Relaxed structures from a DFT study of these cases:
- P in place of one W atom in the top plane of the W(110) surface
- P in place of one W atom 2.2 Å below the W(110) surface
- P in place of one W atom 4.4 Å below the W(110) surface

They can include metastable forms, forms that only their symmetry keeps from distorting, and reference structures, such as a clean host or a free molecule. Many lattices were held, and may come from another functional. Learned potentials proposed many of the starting structures, and made any amorphous part.

A slab (1 P and 47 W atoms), relaxed in rev-vdW-DF2 with the first 16 atoms held:
48
Lattice="7.7703 0 0 -2.5901 7.3259 0 0 0 24.7" pbc="T T F"
W 0 0 5.5
W 2.59 0.916 5.5
W 5.18 1.831 5.5
W 0 2.747 5.5
W 2.59 3.663 5.5
W 5.18 4.579 5.5
W 0 5.494 5.5
W 2.59 6.41 5.5
W 3.885 0 7.743
W 6.475 0.916 7.743
W 1.295 1.831 7.743
W 3.885 2.747 7.743
W -1.295 3.663 7.743
W 1.295 4.579 7.743
W 3.885 5.494 7.743
W -1.295 6.41 7.743
W 7.769 0.001 9.99
W 2.589 0.914 9.986
W 5.178 1.833 9.986
W 0 2.747 9.994
W 2.592 3.662 9.986
W 5.181 4.58 9.986
W 0.001 5.494 9.99
W 2.59 6.41 9.994
W 3.89 0 12.224
W 6.479 0.913 12.231
W 1.294 1.836 12.225
W 3.885 2.747 12.233
W -1.294 3.658 12.224
W 1.291 4.581 12.231
W 3.88 5.494 12.224
W -1.295 6.41 12.226
W 2.585 0.907 14.464
W 5.19 1.825 14.482
W 0 2.747 14.496
W 2.581 3.669 14.482
W 5.186 4.587 14.463
W -0.004 5.497 14.48
W 2.59 6.41 14.496
W -2.587 7.323 14.48
W 3.852 0.013 16.616
W 1.319 1.804 16.616
W 3.885 2.747 16.628
W 6.452 3.691 16.616
W 3.919 5.482 16.616
W 6.448 0.935 16.653
W 1.322 4.559 16.653
P -1.297 6.412 16.673

A slab (1 P and 47 W atoms), relaxed in rev-vdW-DF2 with the first 16 atoms held:
48
Lattice="7.7703 0 0 -2.5901 7.3259 0 0 0 24.7" pbc="T T F"
W 0 0 5.5
W 2.59 0.916 5.5
W 5.18 1.831 5.5
W 0 2.747 5.5
W 2.59 3.663 5.5
W 5.18 4.579 5.5
W 0 5.494 5.5
W 2.59 6.41 5.5
W 3.885 0 7.743
W 6.475 0.916 7.743
W 1.295 1.831 7.743
W 3.885 2.747 7.743
W -1.295 3.663 7.743
W 1.295 4.579 7.743
W 3.885 5.494 7.743
W -1.295 6.41 7.743
W -0.001 0.003 9.983
W 2.59 0.916 9.993
W 5.181 1.829 9.984
W -0.007 2.752 9.995
W 2.587 3.663 9.983
W 5.18 4.579 9.993
W 0.003 5.494 9.984
W 2.597 6.405 9.996
W 3.881 0.003 12.207
W 6.475 0.916 12.227
W 1.299 1.829 12.206
W 3.88 2.742 12.215
W 6.47 3.667 12.234
W 1.295 4.578 12.227
W 3.889 5.492 12.23
W -1.292 6.416 12.214
W 2.562 6.43 14.45
W 2.591 0.915 14.467
W 5.174 1.835 14.461
W 0.031 2.725 14.454
W 2.597 3.656 14.459
P 5.2 4.573 14.497
W -0.006 5.499 14.461
W -2.581 7.321 14.46
W 3.876 5.501 16.544
W 6.478 0.912 16.606
W 3.866 2.716 16.598
W -1.276 3.65 16.553
W 1.299 4.578 16.606
W -1.272 6.44 16.6
W 3.872 0.009 16.672
W 1.315 1.816 16.674

A slab (1 P and 47 W atoms), relaxed in rev-vdW-DF2 with the first 16 atoms held:
48
Lattice="7.7703 0 0 -2.5901 7.3259 0 0 0 24.7" pbc="T T F"
W 0 0 5.5
W 2.59 0.916 5.5
W 5.18 1.831 5.5
W 0 2.747 5.5
W 2.59 3.663 5.5
W 5.18 4.579 5.5
W 0 5.494 5.5
W 2.59 6.41 5.5
W 3.885 0 7.743
W 6.475 0.916 7.743
W 1.295 1.831 7.743
W 3.885 2.747 7.743
W -1.295 3.663 7.743
W 1.295 4.579 7.743
W 3.885 5.494 7.743
W -1.295 6.41 7.743
W 7.769 0.001 9.985
W 2.595 0.922 9.977
W 5.179 1.832 9.975
W 0 2.747 10.003
W 2.591 3.662 9.975
W 5.176 4.571 9.977
W 0.002 5.493 9.986
W 2.59 6.41 10.003
P -1.297 6.411 12.02
W 6.438 0.942 12.224
W 1.3 1.801 12.21
W 3.885 2.747 12.215
W -1.3 3.692 12.21
W 1.332 4.552 12.224
W 3.916 5.499 12.21
W 1.265 7.32 12.21
W 7.765 0.002 14.44
W 0 2.746 14.443
W 0.005 5.49 14.441
W 2.59 6.409 14.443
W 2.593 0.919 14.477
W 5.174 1.835 14.461
W 2.596 3.658 14.461
W 5.177 4.573 14.477
W 6.5 0.897 16.602
W 1.286 1.832 16.623
W 3.885 2.747 16.605
W -1.287 3.661 16.623
W 1.269 4.596 16.602
W 3.88 5.502 16.622
W -1.295 6.41 16.605
W 1.299 7.318 16.623
